Relaxed surfaces of PdPt3Sn4 (P-3m1)

Miller indices refer to the conventional cell with roughly a = 4.1 Å, c = 10.9 Å. A slab's termination, or an adsorbate's site, needn't be the most stable one. Unless it was free, the lattice is the bulk crystal's, which may come from another functional.

A (10-10) slab (3 Pd, 9 Pt and 12 Sn atoms), relaxed in r2SCAN:
24
Lattice="4.1297 0 0 0 10.9743 0 0 0 23.817" pbc="T T F"
Sn 0 4.114 7.253
Sn 0 9.55 7.286
Pd 2.065 0.005 8.407
Pt 2.065 2.748 8.425
Pt 2.065 5.5 8.399
Pt 2.065 8.226 8.413
Sn 0 1.383 9.501
Sn 0 6.85 9.519
Sn 2.065 4.122 10.721
Sn 2.065 9.586 10.721
Pd 0 0 11.909
Pt 0 2.737 11.906
Pt 0 5.487 11.909
Pt 0 8.237 11.911
Sn 2.065 1.388 13.096
Sn 2.065 6.853 13.096
Sn 0 4.125 14.298
Sn 0 9.591 14.316
Pt 2.065 2.748 15.404
Pt 2.065 5.475 15.418
Pt 2.065 8.226 15.392
Pd 2.065 10.969 15.41
Sn 0 1.424 16.531
Sn 0 6.861 16.564

A (10-11) slab (6 Pd, 18 Pt and 24 Sn atoms), relaxed in r2SCAN:
48
Lattice="8.2593 0 0 2.0648 11.5423 0 0 0 24.4811" pbc="T T F"
Sn 2.062 4.243 7.392
Sn 6.202 4.258 7.399
Pd 2.068 11.403 7.712
Pt 4.131 2.59 8.114
Pt 8.263 2.568 8.078
Sn 2.148 0.976 8.699
Sn 6.117 0.984 8.684
Pt 4.122 5.211 8.909
Pt 8.27 5.194 8.9
Sn 2.068 9.167 8.933
Sn 6.198 9.346 9.029
Pt 4.146 7.775 9.828
Pt 8.247 7.775 9.813
Sn 2.059 6.11 10.394
Sn 6.203 6.108 10.37
Pd 4.109 10.434 10.471
Pd 8.289 10.441 10.454
Sn 8.262 3.121 10.688
Sn 4.129 3.167 10.726
Pt 2.08 1.47 11.42
Pt 6.183 1.473 11.41
Sn 2.062 11.34 12.076
Sn 6.203 11.316 12.059
Pt 2.043 4.103 12.247
Pt 6.217 4.115 12.234
Sn 4.121 8.444 12.422
Sn 8.262 8.421 12.405
Pt 2.077 6.745 13.071
Pt 6.179 6.748 13.061
Sn 4.131 5.051 13.755
Sn 8.257 5.097 13.793
Pd 2.035 9.32 14.027
Pd 6.216 9.326 14.01
Sn 2.056 2.11 14.111
Sn 6.2 2.108 14.087
Pt 4.114 0.443 14.654
Pt 8.272 0.443 14.668
Sn 4.126 10.415 15.452
Sn 8.256 10.593 15.548
Pt 4.137 3.007 15.572
Pt 8.249 3.024 15.581
Sn 2.142 7.234 15.797
Sn 6.111 7.242 15.782
Pt 4.128 5.627 16.367
Pt 8.256 5.65 16.403
Pd 8.257 8.358 16.769
Sn 2.057 3.96 17.082
Sn 6.198 3.975 17.089

A (01-11) slab (3 Pd, 9 Pt and 12 Sn atoms), relaxed in r2SCAN with the first 11 atoms held:
24
Lattice="4.1297 0 0 -2.0648 11.5423 0 0 0 24.3409" pbc="T T F"
Sn 0 7.992 10.4
Pt 2.065 3.715 10.54
Sn 2.065 10.949 10.691
Pd 2.065 1.108 11.39
Sn 0 2.81 12.089
Pt 0 10.044 12.239
Sn 2.065 5.766 12.38
Pt 0 7.433 13.09
Sn 2.065 9.101 13.801
Pt 0 4.823 13.941
Sn 2.065 0.514 14.091
Sn 0 9.837 7.449
Pt 0 2.687 7.457
Pd 2.065 11.53 8.038
Sn 2.065 1.693 8.688
Sn 0 4.783 8.934
Pt 2.065 8.919 8.905
Pt 2.065 6.332 9.748
Pd 0 2.172 14.709
Sn 2.065 3.814 15.445
Pt 2.065 11.12 15.58
Sn 0 6.834 15.796
Pt 2.065 8.428 16.367
Sn 0 10.116 17.053

A (10-12) slab (8 Pd, 24 Pt and 32 Sn atoms), relaxed in r2SCAN:
64
Lattice="8.2593 0 0 0 13.0995 0 0 0 26.2647" pbc="T T F"
Pt 0 4.388 7.558
Pd 6.17 10.892 7.562
Sn 0.002 1.96 8.318
Sn 6.189 8.454 8.335
Sn 4.13 1.95 8.391
Sn 2.067 8.538 8.455
Pt 6.22 0.243 8.723
Pt 0.004 6.828 8.698
Pt 2.032 0.227 8.77
Pt 4.128 6.789 8.765
Sn 6.106 5.045 8.863
Sn 2.153 5.058 8.852
Sn 0.069 11.585 8.875
Sn 4.055 11.65 8.905
Pt 2.1 2.648 10.101
Pt 6.17 2.625 10.116
Pd 4.144 9.206 10.124
Pd 8.245 9.179 10.149
Sn 2.07 0.205 11.418
Sn 6.196 0.179 11.38
Sn 4.132 6.727 11.41
Sn 8.256 6.702 11.35
Pt 2.059 4.938 11.638
Pt 6.2 4.934 11.636
Pt 0.004 11.488 11.636
Pt 4.133 11.481 11.67
Sn 0.004 3.109 11.827
Sn 4.13 3.15 11.871
Sn 2.069 9.711 11.878
Sn 6.195 9.698 11.886
Pt 0.004 0.674 13.138
Pt 4.134 0.709 13.126
Pd 6.194 7.228 13.143
Pd 2.064 7.254 13.122
Sn 2.066 4.784 14.379
Sn 6.198 4.771 14.386
Sn 0 11.332 14.393
Sn 4.134 11.373 14.437
Pt 0.003 3.001 14.595
Pt 4.134 2.994 14.629
Pt 2.07 9.548 14.629
Pt 6.188 9.544 14.627
Sn 6.2 1.178 14.847
Sn 2.066 1.203 14.885
Sn 0.003 7.755 14.855
Sn 4.126 7.78 14.915
Pd 0.015 5.276 16.141
Pd 4.116 5.303 16.115
Pt 2.041 11.857 16.149
Pt 6.23 11.834 16.163
Sn 8.185 2.832 17.359
Sn 4.199 2.897 17.39
Sn 1.976 9.437 17.401
Sn 6.282 9.424 17.413
Pt 2.09 1.14 17.542
Pt 6.162 1.155 17.495
Pt 8.257 7.693 17.5
Pt 4.133 7.654 17.567
Sn 6.197 5.944 17.81
Sn 2.059 6.028 17.93
Sn 0 12.532 17.874
Sn 4.132 12.522 17.947
Pd 2.04 3.59 18.703
Pt 4.13 10.094 18.707
